Relaxed structures from a DFT study of Cl on C's site next to interstitial H in SiC (P63mc); 4H polytype, on the C site with 4 Si at 1.89 Å

They can include metastable forms, forms that only their symmetry keeps from distorting, and reference structures, such as a clean host or a free molecule. Many lattices were held, and may come from another functional. Learned potentials proposed many of the starting structures, and made any amorphous part.

A supercell with the defect (79 C, 1 Cl, 1 H and 80 Si atoms, charge +2), relaxed in r2SCAN:
161
Lattice="-6.1558 10.6622 0 7.6948 -2.6655 -10.0772 -12.3116 -5.3311 0" pbc="T T T"
Si 0.001 -5.325 -10.074
Si -1.535 -2.667 -10.075
Si 3.079 -0.001 -10.076
Si -4.619 2.669 -10.073
C -6.16 -5.333 -8.194
C -3.08 -5.286 -8.221
C -7.688 -2.687 -8.196
C -4.617 -2.66 -8.19
C -1.534 -2.659 -8.189
C 1.54 -2.659 -8.19
C 4.611 -2.668 -8.188
Cl -9.235 0.006 -8.235
C -6.13 0.001 -8.193
C -3.066 0.004 -8.192
C 0.001 -0.012 -8.193
C 3.078 0.004 -8.187
C 1.528 2.64 -8.196
C -10.831 2.671 -8.229
C -7.637 2.676 -8.225
C -4.614 2.665 -8.186
C -1.543 2.662 -8.189
C -6.151 5.347 -8.189
C -3.091 5.336 -8.192
C -0.028 5.328 -8.197
Si -4.608 -6.2 -7.551
Si -6.129 -3.59 -7.554
Si -3.072 -3.543 -7.567
Si 0.004 -3.547 -7.559
Si -4.571 -0.894 -7.553
Si -1.535 -0.894 -7.558
Si 1.541 -0.893 -7.558
Si 4.618 -0.889 -7.557
Si -0.03 1.737 -7.557
Si -3.082 1.776 -7.555
Si -4.629 4.447 -7.558
Si -1.59 4.435 -7.557
Si -7.698 4.473 -7.553
Si -3.086 7.113 -7.559
Si -0.014 7.116 -7.55
Si -6.143 1.788 -7.545
Si 3.078 1.761 -7.541
Si -7.411 -1.053 -7.446
Si -9.234 2.341 -7.367
Si 1.253 4.277 -7.448
H -9.237 3.697 -6.816
C -7.699 -6.218 -5.664
C -9.235 -3.551 -5.658
C -6.158 -3.553 -5.661
C -3.083 -3.549 -5.671
C -4.614 -0.886 -5.662
C -1.541 -0.888 -5.667
C 1.537 -0.886 -5.661
C -12.312 1.775 -5.661
C -6.155 1.778 -5.656
C -3.079 1.777 -5.663
C -0.004 1.775 -5.667
C -4.616 4.444 -5.664
C -1.542 4.442 -5.667
C -6.154 7.115 -5.66
C -3.08 7.11 -5.662
C -10.79 -0.903 -5.648
C -7.679 -0.899 -5.646
C -9.235 1.769 -5.612
C -10.799 4.459 -5.642
C -7.674 4.461 -5.645
Si -1.545 -2.667 -5.052
Si -6.168 -5.327 -5.023
Si -7.692 -2.689 -5.013
Si -4.614 -2.666 -5.035
Si -9.233 -0.002 -5.038
Si -6.13 0.015 -5.014
Si -3.073 0.002 -5.037
Si -0.005 -0.002 -5.048
Si 3.077 -0.003 -5.045
Si 1.534 2.637 -5.015
Si -10.793 2.679 -5.001
Si -7.674 2.682 -5.002
Si -4.611 2.67 -5.037
Si -1.545 2.664 -5.039
Si -9.236 5.342 -5.03
Si -6.147 5.339 -5.038
Si -3.08 5.331 -5.049
Si -0.024 5.344 -5.019
Si -4.619 7.999 -5.048
Si -1.54 7.999 -5.048
C -9.232 -5.32 -3.159
C -9.235 -0.007 -3.16
C -3.08 -0.001 -3.151
C -0.004 0.009 -3.162
C -13.839 2.663 -3.161
C -1.539 2.665 -3.155
C -6.159 5.326 -3.152
C -3.068 5.323 -3.162
C -7.707 7.992 -3.164
C -10.775 -2.668 -3.144
C -7.694 -2.665 -3.143
C -4.62 -2.666 -3.15
C -12.312 0 -3.146
C -6.154 0.001 -3.142
C -10.776 2.667 -3.129
C -7.691 2.666 -3.131
C -4.616 2.665 -3.149
C -12.317 5.334 -3.139
C -9.237 5.332 -3.145
C -4.616 7.996 -3.13
Si -15.355 3.573 -2.571
Si -4.614 6.179 -2.569
Si -6.192 8.901 -2.574
Si -10.774 -4.444 -2.521
Si -7.69 -4.438 -2.512
Si -12.317 -1.779 -2.518
Si -9.232 -1.779 -2.514
Si -6.153 -1.777 -2.514
Si -3.086 -1.776 -2.524
Si -13.849 0.888 -2.526
Si -10.771 0.887 -2.514
Si -7.694 0.886 -2.515
Si -4.613 0.89 -2.514
Si -1.546 0.892 -2.525
Si -6.151 3.549 -2.514
Si -3.076 3.547 -2.523
Si -12.309 3.56 -2.511
Si -9.232 3.557 -2.512
Si -10.774 6.221 -2.515
Si -7.699 6.217 -2.529
C -15.364 3.564 -0.661
C -4.615 6.188 -0.657
C -6.182 8.894 -0.662
C -10.773 -4.441 -0.628
C -12.316 -1.776 -0.632
C -9.229 -1.775 -0.63
C -6.154 -1.775 -0.625
C -13.847 0.887 -0.63
C -10.769 0.886 -0.623
C -7.694 0.886 -0.626
C -4.615 0.89 -0.622
C -1.543 0.889 -0.634
C -12.313 3.555 -0.618
C -9.233 3.554 -0.621
C -6.154 3.554 -0.62
C -3.078 3.554 -0.627
C -13.848 6.223 -0.625
C -10.774 6.22 -0.621
C -7.699 6.216 -0.63
C -9.234 8.884 -0.625
Si -4.617 7.994 -0.466
Si -10.772 -2.649 -0.01
Si -15.37 -0.01 -0.018
Si -12.304 -0.005 -0.004
Si -6.155 0 0
Si -3.08 0.001 0
Si -0.005 0.016 -0.019
Si -13.835 2.653 -0.016
Si -10.769 2.664 -0.003
Si -7.697 2.659 -0.005
Si -1.537 2.664 -0.004
Si -15.385 5.348 -0.015
Si -9.243 5.326 -0.003
Si -6.175 5.322 -0.02
Si -10.779 7.997 -0.003
Si -7.713 7.983 -0.021
